Relaxed structures from a DFT study of one Fe atom on free-standing monolayer 1H-WS2 with one W vacancy

They can include metastable forms and reference structures, such as a clean host or a free molecule. Learned potentials proposed many of the starting structures, and made any amorphous part.

A slab (FeS54W26), relaxed in r2SCAN+rVV10:
81
Lattice="14.2655 8.2362 0 -14.2655 8.2362 0 0 0 17" pbc="T T F"
S -3.152 1.819 6.946
S 3.15 1.819 6.946
S -0.001 1.863 6.941
S -7.914 4.568 6.936
S -4.749 4.571 6.936
S -1.587 4.598 6.935
S 1.585 4.598 6.935
S 4.747 4.571 6.936
S 7.912 4.568 6.936
S -12.653 7.304 6.941
S -9.491 7.31 6.935
S -6.335 7.316 6.936
S -3.17 7.329 6.936
S -0.001 7.335 6.936
S 3.168 7.328 6.936
S 6.333 7.316 6.936
S 9.489 7.31 6.935
S 12.651 7.305 6.941
S -7.934 10.062 6.936
S -4.764 10.063 6.936
S -1.586 10.075 6.936
S 1.583 10.075 6.936
S 4.761 10.063 6.936
S 7.932 10.062 6.936
S -3.191 12.8 6.935
S -0.001 12.834 6.946
S 3.189 12.799 6.935
Fe -0.001 0 8.5
W -4.747 2.74 8.5
W 4.745 2.74 8.5
W -1.569 2.774 8.5
W 1.566 2.774 8.5
W -9.496 5.482 8.5
W -6.333 5.485 8.501
W -3.172 5.5 8.5
W -0.001 5.508 8.5
W 3.17 5.5 8.5
W 6.33 5.485 8.501
W 9.494 5.482 8.5
W -11.081 8.206 8.5
W -7.918 8.232 8.5
W -4.756 8.236 8.501
W -1.586 8.246 8.501
W 1.584 8.246 8.501
W 4.754 8.236 8.501
W 7.916 8.232 8.5
W 11.078 8.206 8.5
W -6.35 10.976 8.501
W -3.178 10.976 8.5
W -0.001 10.992 8.5
W 3.176 10.976 8.5
W 6.348 10.976 8.501
W -1.62 13.728 8.499
W 1.618 13.728 8.5
S -3.152 1.819 10.053
S 3.149 1.818 10.053
S -0.001 1.862 10.058
S -7.914 4.568 10.065
S -4.749 4.57 10.065
S -1.587 4.598 10.065
S 1.585 4.598 10.065
S 4.747 4.57 10.065
S 7.912 4.568 10.065
S -12.653 7.304 10.058
S -9.491 7.31 10.065
S -6.335 7.316 10.065
S -3.17 7.328 10.065
S -0.001 7.335 10.065
S 3.168 7.328 10.065
S 6.333 7.316 10.065
S 9.489 7.31 10.065
S 12.652 7.305 10.057
S -7.934 10.062 10.065
S -4.763 10.064 10.065
S -1.586 10.075 10.065
S 1.583 10.075 10.065
S 4.761 10.064 10.065
S 7.932 10.062 10.065
S -3.19 12.8 10.065
S -0.001 12.834 10.053
S 3.188 12.8 10.065

A slab (FeS54W26), relaxed in r2SCAN+rVV10:
81
Lattice="14.2655 8.2362 0 -14.2655 8.2362 0 0 0 17" pbc="T T F"
S 3.188 1.84 6.929
S -7.923 4.578 6.937
S -4.756 4.584 6.937
S -1.577 4.558 6.929
S 1.575 4.558 6.929
S 4.753 4.584 6.937
S 7.921 4.578 6.937
S -9.501 7.32 6.927
S -6.335 7.325 6.935
S -3.165 7.318 6.937
S -0.001 7.316 6.941
S 3.162 7.318 6.937
S 6.333 7.326 6.935
S 9.498 7.32 6.927
S -7.917 10.07 6.937
S -4.75 10.069 6.937
S -1.582 10.073 6.937
S 1.58 10.073 6.937
S 4.747 10.069 6.938
S 7.915 10.07 6.937
S 11.075 10.076 6.929
S -3.182 12.819 6.93
S -0.001 12.84 6.944
S 3.179 12.819 6.931
S -0.001 1.678 7.042
S -12.713 7.357 7.003
S 12.711 7.358 7.003
W -1.62 2.74 8.5
W 1.617 2.74 8.5
W -4.766 2.752 8.5
W 4.763 2.753 8.5
W -9.506 5.495 8.5
W -6.339 5.497 8.5
W -3.161 5.485 8.5
W -0.001 5.475 8.5
W 3.158 5.486 8.5
W 6.336 5.498 8.5
W 9.504 5.495 8.5
W -7.92 8.236 8.5
W -4.749 8.236 8.5
W -1.585 8.239 8.5
W 1.582 8.239 8.5
W 4.747 8.236 8.5
W 7.918 8.236 8.5
W -11.048 8.266 8.5
W 11.046 8.266 8.5
W -6.336 10.984 8.5
W -3.167 10.989 8.5
W -0.001 10.995 8.5
W 3.164 10.989 8.5
W 6.334 10.984 8.5
W -1.617 13.735 8.499
W 1.614 13.735 8.499
Fe -0.001 16.355 8.5
S -0.001 1.678 9.957
S -12.714 7.359 9.996
S 12.713 7.359 9.995
S 3.188 1.84 10.071
S -7.923 4.578 10.063
S -4.755 4.584 10.063
S -1.578 4.558 10.071
S 1.575 4.559 10.071
S 4.753 4.584 10.063
S 7.921 4.578 10.063
S -9.501 7.32 10.073
S -6.335 7.325 10.065
S -3.165 7.318 10.063
S -0.001 7.316 10.059
S 3.162 7.318 10.063
S 6.333 7.325 10.065
S 9.498 7.32 10.073
S -7.917 10.07 10.063
S -4.75 10.069 10.062
S -1.582 10.073 10.063
S 1.579 10.073 10.063
S 4.747 10.069 10.063
S 7.915 10.069 10.063
S 11.075 10.076 10.071
S -3.181 12.819 10.069
S -0.001 12.841 10.055
S 3.178 12.819 10.069
